Relaxed structures: P63/mmc MoSe2(0001) on I-42m Cu2CdGeTe4(110)

11 cells of MoSe2(0001) on 2 of Cu2CdGeTe4(110), with [5-4-10] along [1-10]; the film is strained by +2.4% and −2.8% in the plane and +0.4% along its normal. The learned potential PET-MAD placed the film on the substrate, for up to three pairs of terminations. DFT then relaxed up to 6 Å on each side of the interface, with the rest of the substrate held and the rest of the film rigid, and the same atoms of each slab alone.

The interface (12 Cd, 24 Cu, 12 Ge, 44 Mo, 88 Se and 48 Te atoms), relaxed in r2SCAN+rVV10:
228
Lattice="5.1251 7.0316 0 -9.6473 7.0316 0 0 0 64.8" pbc="T T F"
Te -0.832 1.074 6.535
Te -3.093 8.106 6.535
Cu -5.312 7.643 7.337
Cu 2.074 7.643 7.337
Te -1.893 4.441 8.493
Te -4.154 11.473 8.493
Ge -2.286 7.031 8.696
Ge 5.101 7.031 8.696
Te -7.111 7.768 8.96
Te 0.275 7.768 8.96
Cd -4.286 3.441 9.374
Cd -6.547 10.473 9.374
Te -1.246 0.991 10.832
Cu -1.269 3.588 10.837
Te -3.507 8.023 10.832
Cu -3.53 10.62 10.837
Te 1.21 4.488 11.122
Cu -5.831 7.014 11.052
Cu 1.556 7.014 11.052
Te -1.051 11.52 11.122
Cd 0 0 13.152
Ge -4.824 3.516 13.152
Ge 2.563 3.516 13.152
Te -2.287 4.205 13.152
Cd -2.261 7.032 13.152
Te -6.964 7.921 13.152
Te 0.422 7.922 13.152
Te -4.548 11.237 13.152
Te -6.152 4.484 15.204
Te 1.234 4.484 15.204
Cu -1.131 3.516 15.328
Cu -5.954 7.032 15.328
Cu 1.432 7.032 15.328
Cu -3.392 10.547 15.328
Te -1.329 0.968 15.452
Te -3.59 8 15.452
Ge 0 0 17.503
Cd -4.824 3.516 17.503
Cd 2.563 3.516 17.503
Te -2.141 4.406 17.503
Ge -2.261 7.032 17.503
Te -7.111 7.721 17.503
Te 0.276 7.721 17.503
Te -4.402 11.437 17.503
Te -1.329 0.968 19.554
Te -3.59 8 19.554
Cu -1.131 3.516 19.678
Cu -5.954 7.032 19.678
Cu 1.432 7.032 19.678
Cu -3.392 10.547 19.678
Te -6.152 4.484 19.802
Te 1.234 4.484 19.802
Cd 0 0 21.854
Ge -4.824 3.516 21.854
Ge 2.563 3.516 21.854
Te -2.287 4.205 21.854
Cd -2.261 7.032 21.854
Te -6.964 7.921 21.854
Te 0.422 7.922 21.854
Te -4.548 11.237 21.854
Te -6.152 4.484 23.905
Te 1.234 4.484 23.905
Cu -1.131 3.516 24.029
Cu -5.954 7.032 24.029
Cu 1.432 7.032 24.029
Cu -3.392 10.547 24.029
Te -1.329 0.968 24.153
Te -3.59 8 24.153
Ge 0 0 26.204
Cd -4.824 3.516 26.204
Cd 2.563 3.516 26.204
Te -2.141 4.406 26.204
Ge -2.261 7.032 26.204
Te -7.111 7.721 26.204
Te 0.276 7.721 26.204
Te -4.402 11.437 26.204
Te -3.594 8.016 28.28
Te 3.786 8.006 28.271
Cu -1.132 3.548 28.434
Te 1.235 4.517 28.393
Te -6.141 4.604 28.363
Cu -3.34 10.582 28.402
Cu 1.346 7.081 28.469
Cu -6.078 7.178 28.533
Cd -1.839 6.742 30.038
Cd -9.167 6.848 30.041
Ge 0.172 10.482 30.382
Ge 2.516 3.575 30.468
Te -4.516 11.189 30.645
Te -2.315 4.079 30.684
Te 0.549 7.902 30.783
Te -6.808 8.012 30.873
Te 1.405 5.094 32.221
Te -5.889 4.811 32.334
Cu -0.779 4.004 32.697
Cu -3.207 11.531 32.78
Se -3.742 3.017 35.118
Se -0.612 3.632 35.1
Se 2.625 4.25 35.143
Se -2.757 6.21 35.124
Se 0.412 6.851 35.113
Se 3.566 7.469 35.097
Se -8.031 8.113 35.119
Se -1.763 9.396 35.149
Se -3.878 11.92 35.11
Se -5.895 5.607 35.241
Se -4.901 8.747 35.155
Mo -1.969 2.328 36.776
Mo 1.201 2.985 36.759
Mo -4.105 4.904 36.812
Mo -0.968 5.55 36.764
Mo 2.196 6.164 36.758
Mo -6.288 7.494 36.849
Mo -3.129 8.091 36.817
Mo 0.025 8.745 36.788
Mo -5.276 10.643 36.816
Mo -2.128 11.289 36.825
Mo -4.299 13.858 36.766
Se -0.58 3.64 38.409
Se 2.569 4.276 38.438
Se 0.423 6.827 38.423
Se 3.561 7.462 38.421
Se -3.915 11.972 38.449
Se -3.72 2.99 38.453
Se -5.88 5.568 38.491
Se -2.716 6.19 38.459
Se -8.092 8.141 38.454
Se -4.89 8.769 38.492
Se -1.737 9.384 38.469
Se -1.951 2.347 41.657
Se 1.201 2.986 41.657
Se -4.116 4.904 41.657
Se -0.965 5.543 41.657
Se 2.187 6.182 41.657
Se -6.282 7.461 41.657
Se -3.13 8.1 41.657
Se 0.022 8.739 41.657
Se -5.295 10.657 41.657
Se -2.143 11.296 41.657
Se -4.308 13.853 41.657
Mo -3.725 3.004 43.319
Mo -0.574 3.643 43.319
Mo 2.578 4.282 43.319
Mo -5.891 5.561 43.319
Mo -2.739 6.2 43.319
Mo 0.413 6.839 43.319
Mo 3.565 7.478 43.319
Mo -8.056 8.117 43.319
Mo -4.904 8.757 43.319
Mo -1.752 9.396 43.319
Mo -3.917 11.953 43.319
Se -1.951 2.347 44.982
Se 1.201 2.987 44.982
Se -4.116 4.904 44.982
Se -0.964 5.544 44.982
Se 2.188 6.183 44.982
Se -6.281 7.461 44.982
Se -3.129 8.101 44.982
Se 0.023 8.74 44.982
Se -5.294 10.658 44.982
Se -2.143 11.297 44.982
Se -4.308 13.854 44.982
Se -3.719 3.001 48.25
Se -0.567 3.641 48.25
Se 2.585 4.28 48.25
Se -5.884 5.558 48.25
Se -2.732 6.197 48.25
Se 0.42 6.837 48.25
Se 3.572 7.476 48.25
Se -8.049 8.115 48.25
Se -4.897 8.755 48.25
Se -1.745 9.394 48.25
Se -3.91 11.951 48.25
Mo -1.944 2.345 49.912
Mo 1.208 2.985 49.912
Mo -4.109 4.902 49.912
Mo -0.957 5.542 49.912
Mo 2.195 6.181 49.912
Mo -6.274 7.459 49.912
Mo -3.122 8.098 49.912
Mo 0.03 8.738 49.912
Mo -5.287 10.656 49.912
Mo -2.136 11.295 49.912
Mo -4.301 13.852 49.912
Se -3.719 3.001 51.573
Se -0.567 3.641 51.573
Se 2.585 4.28 51.573
Se -5.884 5.558 51.573
Se -2.732 6.198 51.573
Se 0.42 6.837 51.573
Se 3.572 7.476 51.573
Se -8.049 8.115 51.573
Se -4.897 8.755 51.573
Se -1.746 9.394 51.573
Se -3.911 11.951 51.573
Se -1.933 2.332 54.872
Se 1.218 2.971 54.872
Se -4.099 4.888 54.872
Se -0.947 5.528 54.872
Se 2.205 6.167 54.872
Se -6.264 7.445 54.872
Se -3.112 8.085 54.872
Se 0.04 8.724 54.872
Se -5.277 10.642 54.872
Se -2.125 11.281 54.872
Se -4.29 13.838 54.872
Mo -3.708 2.989 56.524
Mo -0.556 3.628 56.524
Mo 2.596 4.267 56.524
Mo -5.873 5.546 56.524
Mo -2.721 6.185 56.524
Mo 0.431 6.824 56.524
Mo 3.583 7.463 56.524
Mo -8.038 8.102 56.524
Mo -4.886 8.742 56.524
Mo -1.734 9.381 56.524
Mo -3.9 11.938 56.524
Se -1.933 2.329 58.182
Se 1.219 2.969 58.182
Se -4.098 4.886 58.182
Se -0.946 5.526 58.182
Se 2.206 6.165 58.182
Se -6.263 7.443 58.182
Se -3.111 8.082 58.182
Se 0.041 8.722 58.182
Se -5.276 10.639 58.182
Se -2.125 11.279 58.182
Se -4.29 13.836 58.182

The strained slab of P63/mmc MoSe2(0001) alone (44 Mo and 88 Se atoms), relaxed in r2SCAN+rVV10:
132
Lattice="5.1251 7.0316 0 -9.6473 7.0316 0 0 0 38.4" pbc="T T F"
Se -3.726 3.027 7.647
Se -0.575 3.666 7.647
Se 2.578 4.306 7.647
Se -5.891 5.584 7.647
Se -2.74 6.223 7.647
Se 0.412 6.863 7.647
Se 3.564 7.502 7.647
Se -8.057 8.141 7.647
Se -4.905 8.78 7.647
Se -1.753 9.42 7.647
Se -3.918 11.977 7.647
Mo -1.951 2.37 9.304
Mo 1.201 3.01 9.304
Mo -4.116 4.927 9.304
Mo -0.964 5.567 9.304
Mo 2.188 6.206 9.304
Mo -6.281 7.484 9.304
Mo -3.129 8.124 9.304
Mo 0.023 8.763 9.304
Mo -5.294 10.681 9.304
Mo -2.142 11.32 9.304
Mo -4.308 13.877 9.304
Se -3.726 3.027 10.963
Se -0.574 3.666 10.963
Se 2.578 4.305 10.963
Se -5.891 5.584 10.963
Se -2.739 6.223 10.963
Se 0.413 6.862 10.963
Se 3.565 7.502 10.963
Se -8.056 8.141 10.963
Se -4.904 8.78 10.963
Se -1.753 9.419 10.963
Se -3.917 11.976 10.963
Se -1.942 2.333 14.247
Se 1.209 2.973 14.247
Se -4.108 4.89 14.247
Se -0.956 5.529 14.247
Se 2.196 6.169 14.247
Se -6.273 7.447 14.247
Se -3.121 8.086 14.247
Se 0.031 8.726 14.247
Se -5.286 10.643 14.247
Se -2.134 11.283 14.247
Se -4.299 13.839 14.247
Mo -3.717 2.99 15.909
Mo -0.565 3.629 15.909
Mo 2.587 4.268 15.909
Mo -5.882 5.547 15.909
Mo -2.73 6.186 15.909
Mo 0.422 6.825 15.909
Mo 3.574 7.465 15.909
Mo -8.047 8.104 15.909
Mo -4.895 8.743 15.909
Mo -1.743 9.382 15.909
Mo -3.908 11.939 15.909
Se -1.942 2.334 17.572
Se 1.21 2.973 17.572
Se -4.107 4.891 17.572
Se -0.955 5.53 17.572
Se 2.197 6.169 17.572
Se -6.272 7.448 17.572
Se -3.12 8.087 17.572
Se 0.032 8.726 17.572
Se -5.286 10.644 17.572
Se -2.134 11.283 17.572
Se -4.299 13.84 17.572
Se -3.71 2.988 20.84
Se -0.558 3.627 20.84
Se 2.594 4.266 20.84
Se -5.875 5.545 20.84
Se -2.723 6.184 20.84
Se 0.429 6.823 20.84
Se 3.581 7.462 20.84
Se -8.04 8.101 20.84
Se -4.888 8.741 20.84
Se -1.736 9.38 20.84
Se -3.901 11.937 20.84
Mo -1.935 2.332 22.502
Mo 1.217 2.971 22.502
Mo -4.1 4.889 22.502
Mo -0.948 5.528 22.502
Mo 2.204 6.167 22.502
Mo -6.265 7.446 22.502
Mo -3.113 8.085 22.502
Mo 0.038 8.724 22.502
Mo -5.279 10.642 22.502
Mo -2.127 11.281 22.502
Mo -4.292 13.838 22.502
Se -3.71 2.988 24.163
Se -0.558 3.627 24.163
Se 2.594 4.266 24.163
Se -5.875 5.545 24.163
Se -2.723 6.184 24.163
Se 0.429 6.823 24.163
Se 3.58 7.462 24.163
Se -8.04 8.102 24.163
Se -4.888 8.741 24.163
Se -1.737 9.38 24.163
Se -3.902 11.937 24.163
Se -1.925 2.318 27.462
Se 1.227 2.957 27.462
Se -4.09 4.875 27.462
Se -0.938 5.514 27.462
Se 2.214 6.153 27.462
Se -6.255 7.432 27.462
Se -3.103 8.071 27.462
Se 0.049 8.71 27.462
Se -5.268 10.628 27.462
Se -2.116 11.267 27.462
Se -4.282 13.824 27.462
Mo -3.699 2.975 29.114
Mo -0.547 3.614 29.114
Mo 2.605 4.253 29.114
Mo -5.864 5.532 29.114
Mo -2.712 6.171 29.114
Mo 0.44 6.81 29.114
Mo 3.591 7.45 29.114
Mo -8.029 8.089 29.114
Mo -4.877 8.728 29.114
Mo -1.726 9.367 29.114
Mo -3.891 11.924 29.114
Se -1.924 2.316 30.772
Se 1.228 2.955 30.772
Se -4.089 4.873 30.772
Se -0.937 5.512 30.772
Se 2.215 6.151 30.772
Se -6.254 7.43 30.772
Se -3.102 8.069 30.772
Se 0.049 8.708 30.772
Se -5.268 10.626 30.772
Se -2.116 11.265 30.772
Se -4.281 13.822 30.772
